Relaxed structures: P63/mmc Ti(10-10) on P63/mmc Ti2InN(10-10)

3 cells of Ti(10-10) on 1 of Ti2InN(10-10), with [1-210] along [1-210]; the film is strained by +4.6% and +0.6% in the plane and −2.4% along its normal. The learned potential PET-MAD placed the film on the substrate, for up to three pairs of terminations. DFT then relaxed up to 6 Å on each side of the interface, with the rest of the substrate held and the rest of the film rigid, and the same atoms of each slab alone.

The slab of P63/mmc Ti2InN(10-10) alone (10 In, 10 N and 20 Ti atoms), relaxed in r2SCAN+rVV10:
40
Lattice="3.0649 0 0 0 13.9992 0 0 0 28" pbc="T T F"
In 0.005 10.498 6.784
Ti 1.532 8.127 8.005
Ti 1.539 12.865 8.006
N 3.064 7.001 8.682
N 0.001 13.995 8.675
Ti 1.534 1.032 9.618
Ti 1.534 5.963 9.621
In 1.533 10.5 9.555
In 0.002 3.498 10.156
Ti 3.063 8.125 10.53
Ti 0.001 12.874 10.529
N 1.533 0.017 11.396
N 1.532 6.985 11.396
In 0 10.5 12.216
Ti 3.064 1.128 12.258
Ti 0.001 5.867 12.258
In 1.532 3.5 13.117
Ti 1.532 8.122 13.117
Ti 1.532 12.877 13.117
N 0 0 14.001
N 0 7 14.001
Ti 1.532 1.123 14.886
Ti 1.532 5.877 14.886
In 1.532 10.499 14.886
Ti 0 8.127 15.748
Ti 0 12.871 15.748
In 0 3.5 15.76
N 1.533 7.012 16.624
N 1.533 13.987 16.624
Ti 0 1.134 17.486
Ti 0 5.865 17.486
In 0 10.499 17.746
In 1.533 3.5 18.395
Ti 1.533 8.043 18.4
Ti 1.533 12.955 18.399
N 0.001 7.011 19.334
N 0 13.987 19.334
Ti 1.532 1.148 19.994
Ti 1.533 5.851 19.994
In 0.001 3.499 21.148

The strained slab of P63/mmc Ti(10-10) alone (30 Ti atoms), relaxed in r2SCAN+rVV10:
30
Lattice="3.0649 0 0 0 13.9992 0 0 0 24" pbc="T T F"
Ti 0.934 3.449 6.765
Ti 0.934 8.115 6.765
Ti 0.934 12.781 6.765
Ti 2.466 1.116 7.483
Ti 2.466 5.782 7.483
Ti 2.466 10.448 7.483
Ti 2.467 3.449 9.163
Ti 2.467 8.116 9.163
Ti 2.467 12.782 9.163
Ti 0.934 1.117 9.864
Ti 0.934 5.783 9.864
Ti 0.934 10.45 9.864
Ti 0.936 3.448 11.626
Ti 0.936 8.114 11.626
Ti 0.936 12.781 11.626
Ti 2.47 1.114 12.367
Ti 2.47 5.781 12.367
Ti 2.47 10.447 12.367
Ti 2.457 3.451 14.111
Ti 2.457 8.118 14.111
Ti 2.457 12.784 14.111
Ti 0.928 1.119 14.814
Ti 0.928 5.786 14.814
Ti 0.928 10.452 14.814
Ti 0.918 3.448 16.444
Ti 0.918 8.114 16.444
Ti 0.918 12.781 16.444
Ti 2.451 1.117 17.148
Ti 2.451 5.783 17.148
Ti 2.451 10.45 17.148
